Relaxed crystal structures

MnAc2GeO6 (Fm-3m), relaxed in r2SCAN+U:
{"group": "Fm-3m", "cell": {"a": 7.986}, "sites": [["Ac", "8c", 0.25, 0.25, 0.25], ["Mn", "4a", 0, 0, 0], ["Ge", "4b", 0.5, 0.5, 0.5], ["O", "24e", 0.2632, 0, 0]]}

Ac2MnPdO6 (Fm-3m), relaxed in r2SCAN+U:
{"group": "Fm-3m", "cell": {"a": 8.026}, "sites": [["Ac", "8c", 0.25, 0.25, 0.25], ["Mn", "4a", 0, 0, 0], ["Pd", "4b", 0.5, 0.5, 0.5], ["O", "24e", 0.248, 0, 0]]}

Ac2MnPdO6 (Fm-3m), relaxed in HSE06:
{"group": "Fm-3m", "cell": {"a": 7.987}, "sites": [["Ac", "8c", 0.25, 0.25, 0.25], ["Mn", "4a", 0, 0, 0], ["Pd", "4b", 0.5, 0.5, 0.5], ["O", "24e", 0.2403, 0, 0]]}

Ca2MnTeO6 (Fm-3m), relaxed in r2SCAN+U:
{"group": "Fm-3m", "cell": {"a": 7.938}, "sites": [["Ca", "8c", 0.25, 0.25, 0.25], ["Mn", "4a", 0, 0, 0], ["Te", "4b", 0.5, 0.5, 0.5], ["O", "24e", 0.2597, 0, 0]]}
